Relaxed structures: VGaF6

Biaxial strain was applied to VGaF6 in the (0001) plane. Positive strain is tensile. The atoms and the rest of the lattice relaxed, so that the only stress is the imposed one.

VGaF6 (R-3), spin-polarized, relaxed in HSE06 (our DFT code) (doubtful: two programs disagree under PBEsol):
{"group": "R-3", "cell": {"a": 5.171, "c": 13.249}, "sites": [["F", "18f", 0.0041, 0.4115, 0.7488], ["Ga", "3a", 0, 0, 0], ["V", "3b", 0, 0, 0.5]]}

VGaF6 (R-3), spin-polarized, relaxed in TM (VASP):
{"group": "R-3", "cell": {"a": 4.884, "c": 13.444}, "sites": [["F", "18f", 0.0041, 0.6453, 0.7488], ["Ga", "3a", 0, 0, 0], ["V", "3b", 0, 0, 0.5]]}

VGaF6 (R-3), spin-polarized, relaxed in HSE12s (our DFT code):
{"group": "R-3", "cell": {"a": 5.18, "c": 13.162}, "sites": [["F", "18f", 0.0048, 0.4193, 0.7488], ["Ga", "3a", 0, 0, 0], ["V", "3b", 0, 0, 0.5]]}

VGaF6 (R-3), spin-polarized, relaxed in LDA (SIESTA) (doubtful: it relaxed to a cell whose proportions differ from the given one's by over 8%):
{"group": "R-3", "cell": {"a": 4.724, "c": 13.27}, "sites": [["F", "18f", 0.001, 0.6563, 0.7493], ["Ga", "3a", 0, 0, 0], ["V", "3b", 0, 0, 0.5]]}

VGaF6 (R-3), +0.75% biaxial strain in the (0001) plane, spin-polarized, relaxed in HSE06 (our DFT code):
{"group": "R-3", "cell": {"a": 5.216, "c": 13.191}, "sites": [["F", "18f", 0.0042, 0.5863, 0.7489], ["Ga", "3a", 0, 0, 0], ["V", "3b", 0, 0, 0.5]]}

VGaF6 (R-3), +0.75% biaxial strain in the (0001) plane, spin-polarized, relaxed in PBEsol (our DFT code):
{"group": "R-3", "cell": {"a": 5.076, "c": 13.241}, "sites": [["F", "18f", 0.002, 0.6098, 0.7487], ["Ga", "3a", 0, 0, 0], ["V", "3b", 0, 0, 0.5]]}

VGaF6 (R-3), +0.75% biaxial strain in the (0001) plane, spin-polarized, relaxed in r2SCAN (our DFT code):
{"group": "R-3", "cell": {"a": 5.04, "c": 13.228}, "sites": [["F", "18f", 0.0046, 0.3876, 0.7487], ["Ga", "3a", 0, 0, 0], ["V", "3b", 0, 0, 0.5]]}

VGaF6 (R-3), +0.75% biaxial strain in the (0001) plane, spin-polarized, relaxed in TM (VASP):
{"group": "R-3", "cell": {"a": 4.92, "c": 13.397}, "sites": [["F", "18f", 0.0042, 0.3627, 0.7489], ["Ga", "3a", 0, 0, 0], ["V", "3b", 0, 0, 0.5]]}

VGaF6 (R-3), +0.75% biaxial strain in the (0001) plane, spin-polarized, relaxed in HSE12s (our DFT code):
{"group": "R-3", "cell": {"a": 5.219, "c": 13.122}, "sites": [["F", "18f", 0.0049, 0.5794, 0.7488], ["Ga", "3a", 0, 0, 0], ["V", "3b", 0, 0, 0.5]]}

VGaF6 (R-3), +0.75% biaxial strain in the (0001) plane, spin-polarized, relaxed in LDA (SIESTA) (doubtful: it relaxed to a cell whose proportions differ from the given one's by over 8%):
{"group": "R-3", "cell": {"a": 4.761, "c": 13.182}, "sites": [["F", "18f", 0.0012, 0.3475, 0.7493], ["Ga", "3a", 0, 0, 0], ["V", "3b", 0, 0, 0.5]]}

VGaF6 (R-3), +1.5% biaxial strain in the (0001) plane, spin-polarized, relaxed in HSE06 (our DFT code):
{"group": "R-3", "cell": {"a": 5.255, "c": 13.146}, "sites": [["F", "18f", 0.0043, 0.4238, 0.7489], ["Ga", "3a", 0, 0, 0], ["V", "3b", 0, 0, 0.5]]}

VGaF6 (R-3), +1.5% biaxial strain in the (0001) plane, spin-polarized, relaxed in PBEsol (our DFT code):
{"group": "R-3", "cell": {"a": 5.114, "c": 13.191}, "sites": [["F", "18f", 0.0021, 0.6052, 0.7488], ["Ga", "3a", 0, 0, 0], ["V", "3b", 0, 0, 0.5]]}

VGaF6 (R-3), +1.5% biaxial strain in the (0001) plane, spin-polarized, relaxed in r2SCAN (our DFT code):
{"group": "R-3", "cell": {"a": 5.078, "c": 13.176}, "sites": [["F", "18f", 0.0047, 0.6127, 0.7488], ["Ga", "3a", 0, 0, 0], ["V", "3b", 0, 0, 0.5]]}

VGaF6 (R-3), +1.5% biaxial strain in the (0001) plane, spin-polarized, relaxed in TM (VASP):
{"group": "R-3", "cell": {"a": 4.957, "c": 13.325}, "sites": [["F", "18f", 0.0043, 0.6386, 0.7489], ["Ga", "3a", 0, 0, 0], ["V", "3b", 0, 0, 0.5]]}

VGaF6 (R-3), +1.5% biaxial strain in the (0001) plane, spin-polarized, relaxed in HSE12s (our DFT code):
{"group": "R-3", "cell": {"a": 5.257, "c": 13.082}, "sites": [["F", "18f", 0.005, 0.5727, 0.7489], ["Ga", "3a", 0, 0, 0], ["V", "3b", 0, 0, 0.5]]}

VGaF6 (R-3), +1.5% biaxial strain in the (0001) plane, spin-polarized, relaxed in LDA (SIESTA) (doubtful: it relaxed to a cell whose proportions differ from the given one's by over 8%):
{"group": "R-3", "cell": {"a": 4.796, "c": 13.095}, "sites": [["F", "18f", 0.0013, 0.3503, 0.7493], ["Ga", "3a", 0, 0, 0], ["V", "3b", 0, 0, 0.5]]}

VGaF6 (R-3), +2.25% biaxial strain in the (0001) plane, spin-polarized, relaxed in HSE06 (our DFT code) (doubtful: two programs disagree under PBEsol):
{"group": "R-3", "cell": {"a": 5.294, "c": 13.101}, "sites": [["F", "18f", 0.0043, 0.5744, 0.749], ["Ga", "3a", 0, 0, 0], ["V", "3b", 0, 0, 0.5]]}

VGaF6 (R-3), +2.25% biaxial strain in the (0001) plane, spin-polarized, relaxed in PBEsol (our DFT code) (doubtful: two programs disagree under PBEsol):
{"group": "R-3", "cell": {"a": 5.152, "c": 13.142}, "sites": [["F", "18f", 0.0022, 0.6005, 0.7488], ["Ga", "3a", 0, 0, 0], ["V", "3b", 0, 0, 0.5]]}

VGaF6 (R-3), +2.25% biaxial strain in the (0001) plane, spin-polarized, relaxed in r2SCAN (our DFT code) (doubtful: two programs disagree under PBEsol):
{"group": "R-3", "cell": {"a": 5.115, "c": 13.126}, "sites": [["F", "18f", 0.0048, 0.6081, 0.7488], ["Ga", "3a", 0, 0, 0], ["V", "3b", 0, 0, 0.5]]}

VGaF6 (R-3), +2.25% biaxial strain in the (0001) plane, spin-polarized, relaxed in TM (VASP):
{"group": "R-3", "cell": {"a": 4.993, "c": 13.263}, "sites": [["F", "18f", 0.0044, 0.6351, 0.749], ["Ga", "3a", 0, 0, 0], ["V", "3b", 0, 0, 0.5]]}

VGaF6 (R-3), +2.25% biaxial strain in the (0001) plane, spin-polarized, relaxed in HSE12s (our DFT code):
{"group": "R-3", "cell": {"a": 5.296, "c": 13.044}, "sites": [["F", "18f", 0.0051, 0.5654, 0.7489], ["Ga", "3a", 0, 0, 0], ["V", "3b", 0, 0, 0.5]]}

VGaF6 (R-3), +2.25% biaxial strain in the (0001) plane, spin-polarized, relaxed in LDA (SIESTA) (doubtful: it relaxed to a cell whose proportions differ from the given one's by over 8%):
{"group": "R-3", "cell": {"a": 4.832, "c": 13.013}, "sites": [["F", "18f", 0.0013, 0.3531, 0.7494], ["Ga", "3a", 0, 0, 0], ["V", "3b", 0, 0, 0.5]]}

VGaF6 (R-3), +2.25% biaxial strain in the (0001) plane, other dimensions held, spin-polarized, relaxed in HSE06 (our DFT code):
{"group": "R-3", "cell": {"a": 5.294, "c": 13.251}, "sites": [["F", "18f", 0.0041, 0.5694, 0.7488], ["Ga", "3a", 0, 0, 0], ["V", "3b", 0, 0, 0.5]]}

VGaF6 (R-3), +2.25% biaxial strain in the (0001) plane, other dimensions held, spin-polarized, relaxed in PBEsol (our DFT code):
{"group": "R-3", "cell": {"a": 5.152, "c": 13.295}, "sites": [["F", "18f", 0.002, 0.5968, 0.7487], ["Ga", "3a", 0, 0, 0], ["V", "3b", 0, 0, 0.5]]}

VGaF6 (R-3), +2.25% biaxial strain in the (0001) plane, other dimensions held, spin-polarized, relaxed in r2SCAN (our DFT code):
{"group": "R-3", "cell": {"a": 5.115, "c": 13.281}, "sites": [["F", "18f", 0.0045, 0.6045, 0.7487], ["Ga", "3a", 0, 0, 0], ["V", "3b", 0, 0, 0.5]]}

VGaF6 (R-3), +2.25% biaxial strain in the (0001) plane, other dimensions held, spin-polarized, relaxed in TM (VASP):
{"group": "R-3", "cell": {"a": 4.993, "c": 13.445}, "sites": [["F", "18f", 0.0041, 0.6315, 0.7489], ["Ga", "3a", 0, 0, 0], ["V", "3b", 0, 0, 0.5]]}

VGaF6 (R-3), +2.25% biaxial strain in the (0001) plane, other dimensions held, spin-polarized, relaxed in HSE12s (our DFT code):
{"group": "R-3", "cell": {"a": 5.296, "c": 13.163}, "sites": [["F", "18f", 0.0048, 0.5611, 0.7488], ["Ga", "3a", 0, 0, 0], ["V", "3b", 0, 0, 0.5]]}

VGaF6 (R-3), +2.25% biaxial strain in the (0001) plane, other dimensions held, spin-polarized, relaxed in LDA (SIESTA) (doubtful: it relaxed to a cell whose proportions differ from the given one's by over 8%):
{"group": "R-3", "cell": {"a": 4.832, "c": 13.265}, "sites": [["F", "18f", 0.0011, 0.3572, 0.7493], ["Ga", "3a", 0, 0, 0], ["V", "3b", 0, 0, 0.5]]}
